Relaxed structures: Fm-3m Co2MnSi(211) on Pnma Ca2Si(001)

2 cells of Co2MnSi(211) on 2 of Ca2Si(001), with [01-1] along [100]; the film is strained by −0.4% and −3.7% in the plane and +2.2% along its normal. The learned potential PET-MAD placed the film on the substrate, for up to three pairs of terminations. DFT then relaxed up to 6 Å on each side of the interface, with the rest of the substrate held and the rest of the film rigid, and the same atoms of each slab alone.

The interface (40 Ca, 44 Co, 22 Mn and 42 Si atoms), relaxed in r2SCAN+rVV10:
148
Lattice="0 7.5898 0 -9.618 0 0 0 0 48" pbc="T T F"
Ca -6.012 3.542 6.917
Ca -1.203 3.542 6.917
Si -8.418 1.941 7.547
Si -3.609 1.941 7.547
Ca -8.424 6.577 7.562
Ca -3.615 6.577 7.562
Ca -6.013 1.074 9.036
Ca -1.204 1.074 9.036
Si -6.019 5.679 9.191
Si -1.21 5.679 9.191
Ca -8.417 3.678 9.94
Ca -3.608 3.678 9.94
Ca -8.412 7.482 11.209
Ca -3.603 7.482 11.209
Si -6.011 1.921 11.881
Si -1.202 1.921 11.881
Ca -6.011 4.967 12.141
Ca -1.202 4.967 12.141
Ca -8.416 2.623 13.494
Ca -3.607 2.623 13.494
Si -8.416 5.669 13.754
Si -3.607 5.669 13.754
Ca -6.011 0.145 14.425
Ca -1.202 0.145 14.425
Ca -6.011 3.94 15.71
Ca -1.202 3.94 15.71
Si -8.416 1.874 16.38
Si -3.607 1.874 16.38
Ca -8.416 6.418 16.64
Ca -3.607 6.418 16.64
Ca -6.011 1.172 17.993
Ca -1.202 1.172 17.993
Si -6.011 5.716 18.253
Si -1.202 5.716 18.253
Ca -8.416 3.65 18.924
Ca -3.607 3.65 18.924
Ca -8.416 7.444 20.209
Ca -3.607 7.444 20.209
Si -6.011 1.921 20.879
Si -1.202 1.921 20.879
Ca -6.011 4.967 21.14
Ca -1.202 4.967 21.14
Ca -8.416 2.623 22.492
Ca -3.607 2.623 22.492
Si -8.416 5.669 22.752
Si -3.607 5.669 22.752
Ca -6.024 0.139 23.431
Ca -1.205 0.142 23.419
Ca -6.038 3.822 24.683
Ca -1.195 3.817 24.671
Si -8.459 1.763 25.288
Si -3.626 1.77 25.316
Ca -8.431 6.409 25.659
Ca -3.656 6.448 25.718
Ca -6.112 0.907 27.162
Ca -1.188 0.941 27.159
Si -6.081 5.509 27.23
Si -1.218 5.536 27.261
Ca -8.424 3.696 27.634
Ca -3.57 3.711 27.61
Mn -4.778 5.912 29.326
Co -2.295 5.913 29.252
Co -7.232 5.889 29.382
Si -9.545 5.853 29.492
Co -7.314 2.009 29.631
Mn -4.863 2.029 29.576
Co -2.394 1.981 29.56
Si -0.04 2.064 29.68
Mn -1.529 3.984 30.462
Si -6.308 0.144 30.591
Mn -1.494 0.131 30.582
Co -8.684 0.16 30.561
Co -3.904 0.171 30.646
Co -8.708 3.96 30.618
Si -6.342 3.981 30.568
Co -3.945 3.965 30.617
Mn -7.887 5.859 31.741
Co -5.493 5.857 31.723
Si -3.087 5.852 31.697
Co -5.538 2.066 31.821
Si -3.121 2.074 31.805
Co -0.725 2.079 31.844
Co -0.677 5.84 31.769
Mn -7.935 2.061 31.854
Si -9.493 0.157 32.92
Co -7.081 0.153 32.948
Mn -4.678 0.154 32.929
Co -2.273 0.155 32.912
Si -9.486 3.968 32.928
Co -7.075 3.97 32.948
Mn -4.676 3.973 32.925
Co -2.269 3.971 32.885
Co -8.689 2.06 34.103
Si -6.273 2.063 34.106
Co -3.872 2.062 34.098
Mn -1.478 2.065 34.102
Co -8.663 5.859 34.06
Si -6.252 5.855 34.081
Co -3.852 5.857 34.086
Mn -1.457 5.854 34.078
Mn -7.842 0.164 35.233
Co -5.438 0.164 35.233
Si -3.033 0.164 35.233
Co -0.629 0.164 35.233
Mn -7.842 3.959 35.233
Co -5.438 3.959 35.233
Si -3.033 3.959 35.233
Co -0.629 3.959 35.233
Si -9.445 2.062 36.397
Co -7.041 2.062 36.397
Mn -4.636 2.062 36.397
Co -2.232 2.062 36.397
Si -9.445 5.857 36.397
Co -7.041 5.857 36.397
Mn -4.636 5.857 36.397
Co -2.232 5.857 36.397
Co -8.644 0.164 37.559
Si -6.239 0.164 37.559
Co -3.835 0.164 37.559
Mn -1.43 0.164 37.559
Co -8.644 3.959 37.559
Si -6.239 3.959 37.559
Co -3.835 3.959 37.559
Mn -1.43 3.959 37.559
Mn -7.842 2.062 38.722
Co -5.438 2.062 38.722
Si -3.033 2.062 38.722
Co -0.629 2.062 38.722
Mn -7.842 5.857 38.722
Co -5.438 5.857 38.722
Si -3.033 5.857 38.722
Co -0.629 5.857 38.722
Si -9.445 0.164 39.885
Co -7.041 0.164 39.885
Mn -4.636 0.164 39.885
Co -2.232 0.164 39.885
Si -9.445 3.959 39.885
Co -7.041 3.959 39.885
Mn -4.636 3.959 39.885
Co -2.232 3.959 39.885
Co -8.644 2.062 41.048
Si -6.239 2.062 41.048
Co -3.835 2.062 41.048
Mn -1.43 2.062 41.048
Co -8.644 5.857 41.048
Si -6.239 5.857 41.048
Co -3.835 5.857 41.048
Mn -1.43 5.857 41.048

The strained slab of Fm-3m Co2MnSi(211) alone (44 Co, 22 Mn and 22 Si atoms), relaxed in r2SCAN+rVV10:
88
Lattice="0 7.5898 0 -9.618 0 0 0 0 25.6" pbc="T T F"
Mn -5.009 2.01 6.939
Mn -5.009 5.805 6.939
Co -2.541 2.01 7.009
Co -2.541 5.805 7.009
Co -7.476 2.01 7.083
Co -7.476 5.805 7.083
Si -0.21 2.01 7.192
Si -0.21 5.805 7.192
Co -8.872 0.112 8.103
Mn -1.7 0.112 8.128
Co -8.872 3.907 8.103
Mn -1.7 3.907 8.128
Si -6.512 0.112 8.187
Co -4.116 0.112 8.162
Si -6.512 3.907 8.187
Co -4.116 3.907 8.162
Co -5.698 2.01 9.312
Si -3.299 2.01 9.312
Co -5.698 5.805 9.312
Si -3.299 5.805 9.312
Mn -8.103 2.01 9.357
Co -0.894 2.01 9.394
Mn -8.103 5.805 9.357
Co -0.894 5.805 9.394
Co -7.269 0.112 10.515
Mn -4.867 0.112 10.478
Co -2.465 0.112 10.466
Si -0.054 0.112 10.495
Co -7.269 3.907 10.515
Mn -4.867 3.907 10.478
Co -2.465 3.907 10.466
Si -0.054 3.907 10.495
Co -8.863 2.01 11.656
Si -6.45 2.01 11.651
Co -4.051 2.01 11.653
Mn -1.659 2.01 11.665
Co -8.863 5.805 11.656
Si -6.45 5.805 11.651
Co -4.051 5.805 11.653
Mn -1.659 5.805 11.665
Mn -8.028 0.112 12.8
Co -5.624 0.112 12.8
Si -3.219 0.112 12.8
Co -0.815 0.112 12.8
Mn -8.028 3.907 12.8
Co -5.624 3.907 12.8
Si -3.219 3.907 12.8
Co -0.815 3.907 12.8
Co -7.227 2.01 13.963
Mn -4.822 2.01 13.963
Co -2.418 2.01 13.963
Si -0.013 2.01 13.963
Co -7.227 5.805 13.963
Mn -4.822 5.805 13.963
Co -2.418 5.805 13.963
Si -0.013 5.805 13.963
Co -8.83 0.112 15.126
Si -6.425 0.112 15.126
Co -4.021 0.112 15.126
Mn -1.616 0.112 15.126
Co -8.83 3.907 15.126
Si -6.425 3.907 15.126
Co -4.021 3.907 15.126
Mn -1.616 3.907 15.126
Mn -8.028 2.01 16.289
Co -5.624 2.01 16.289
Si -3.219 2.01 16.289
Co -0.815 2.01 16.289
Mn -8.028 5.805 16.289
Co -5.624 5.805 16.289
Si -3.219 5.805 16.289
Co -0.815 5.805 16.289
Co -7.227 0.112 17.452
Mn -4.822 0.112 17.452
Co -2.418 0.112 17.452
Si -0.013 0.112 17.452
Co -7.227 3.907 17.452
Mn -4.822 3.907 17.452
Co -2.418 3.907 17.452
Si -0.013 3.907 17.452
Co -8.83 2.01 18.615
Si -6.425 2.01 18.615
Co -4.021 2.01 18.615
Mn -1.616 2.01 18.615
Co -8.83 5.805 18.615
Si -6.425 5.805 18.615
Co -4.021 5.805 18.615
Mn -1.616 5.805 18.615
